Relaxed crystal structures

Ba2SrTeO6 (C2/m), relaxed in r2SCAN+rVV10:
{"group": "C2/m", "cell": {"a": 10.459, "b": 6.028, "c": 6.102, "beta": 125.27}, "sites": [["Ba", "4i", 0.2485, 0, 0.7456], ["Sr", "2a", 0, 0, 0], ["Te", "2d", 0, 0.5, 0.5], ["O", "4i", 0.2782, 0, 0.2225], ["O", "8j", 0.0297, 0.2745, 0.3094]]}

K3SrTeBr3 (P4/mmm), relaxed in r2SCAN+rVV10:
{"group": "P4/mmm", "cell": {"a": 4.65, "c": 13.186}, "sites": [["Sr", "1a", 0, 0, 0], ["Te", "1c", 0.5, 0.5, 0], ["Br", "2g", 0, 0, 0.2476], ["K", "2h", 0.5, 0.5, 0.2552], ["K", "1b", 0, 0, 0.5], ["Br", "1d", 0.5, 0.5, 0.5]]}

SrTeO3 (P21/m), relaxed in r2SCAN+rVV10:
{"group": "P2_1/m", "cell": {"a": 4.348, "b": 5.706, "c": 7.015, "beta": 111.44}, "sites": [["Sr", "2e", 0.3443, 0.25, 0.6769], ["Te", "2e", 0.0657, 0.25, 0.1447], ["O", "2e", 0.4798, 0.25, 0.1138], ["O", "4f", 0.1511, 0.0059, 0.3342]]}

SrTeO3 (P21/c), relaxed in r2SCAN+rVV10:
{"group": "P2_1/c", "cell": {"a": 6.72, "b": 7.196, "c": 8.668, "beta": 126.95}, "sites": [["Sr", "4e", 0.135, 0.1307, 0.3666], ["Te", "4e", 0.3777, 0.6717, 0.6088], ["O", "4e", 0.0886, 0.6819, 0.9795], ["O", "4e", 0.2268, 0.0291, 0.9413], ["O", "4e", 0.392, 0.5946, 0.8211]]}

Sr2TeF2 (P-3m1), relaxed in r2SCAN+rVV10:
{"group": "P-3m1", "cell": {"a": 4.347, "c": 7.372}, "sites": [["Te", "1a", 0, 0, 0], ["Sr", "2d", "1/3", "2/3", 0.2798], ["F", "2d", "1/3", "2/3", 0.6103]]}

BaSr(TeO3)2 (P21), relaxed in r2SCAN+rVV10:
{"group": "P2_1", "cell": {"a": 6.892, "b": 7.345, "c": 8.855, "beta": 127.02}, "sites": [["Sr", "2a", 0.1404, 0.131, 0.1166], ["Ba", "2a", 0.875, 0.8637, 0.3876], ["Te", "2a", 0.3724, 0.6671, 0.3522], ["Te", "2a", 0.6184, 0.3249, 0.1264], ["O", "2a", 0.0989, 0.6825, 0.7493], ["O", "2a", 0.9031, 0.3178, 0.7801], ["O", "2a", 0.2457, 0.0229, 0.7109], ["O", "2a", 0.7816, 0.9691, 0.8091], ["O", "2a", 0.3827, 0.6075, 0.5626], ["O", "2a", 0.6087, 0.4101, 0.9241]]}

Ba2SrTeO6 (I4/m), relaxed in r2SCAN+rVV10:
{"group": "I4/m", "cell": {"a": 6.033, "c": 8.625}, "sites": [["Te", "2a", 0, 0, 0], ["Sr", "2b", 0, 0, 0.5], ["Ba", "4d", 0, 0.5, 0.25], ["O", "4e", 0, 0, 0.2235], ["O", "8h", 0.262, 0.1824, 0]]}
